Relaxed crystal structures

Zn3NiS4 (R3m), relaxed in r2SCAN:
{"group": "R3m", "cell": {"a": 3.778, "c": 36.587}, "sites": [["Ni", "3a", 0, 0, 0], ["Zn", "3a", 0, 0, 0.75], ["Zn", "3a", 0, 0, 0.5022], ["Zn", "3a", 0, 0, 0.2545], ["S", "3a", 0, 0, 0.0619], ["S", "3a", 0, 0, 0.8139], ["S", "3a", 0, 0, 0.566], ["S", "3a", 0, 0, 0.3185]]}

Mg4NiS5 (P-3m1), relaxed in r2SCAN:
{"group": "P-3m1", "cell": {"a": 3.634, "c": 14.808}, "sites": [["Ni", "1a", 0, 0, 0], ["Mg", "2c", 0, 0, 0.1943], ["Mg", "2d", "1/3", "2/3", 0.398], ["S", "2d", "1/3", "2/3", 0.0894], ["S", "2d", "1/3", "2/3", 0.7041], ["S", "1b", 0, 0, 0.5]]}

Ni3Sc2S6 (P-31m), relaxed in r2SCAN:
{"group": "P-31m", "cell": {"a": 6.127, "c": 5.794}, "sites": [["Ni", "1a", 0, 0, 0], ["Ni", "2c", "1/3", "2/3", 0], ["Sc", "2d", "1/3", "2/3", 0.5], ["S", "6k", 0.3341, 0, 0.2282]]}
